Relaxed crystal structures

CoC6N6H3 (P-31m), relaxed in r2SCAN+rVV10:
{"group": "P-31m", "cell": {"a": 6.299, "c": 5.674}, "sites": [["Co", "1a", 0, 0, 0], ["C", "6k", 0.2393, 0, 0.1933], ["N", "6k", 0.3816, 0, 0.3215], ["H", "3g", 0.5, 0, 0.5]]}

PbMg(CO3)2 (R-3), relaxed in r2SCAN+rVV10:
{"group": "R-3", "cell": {"a": 4.928, "c": 16.305}, "sites": [["Pb", "3a", 0, 0, 0], ["Mg", "3b", 0, 0, 0.5], ["C", "6c", 0, 0, 0.2392], ["O", "18f", 0.0457, 0.4458, 0.9074]]}
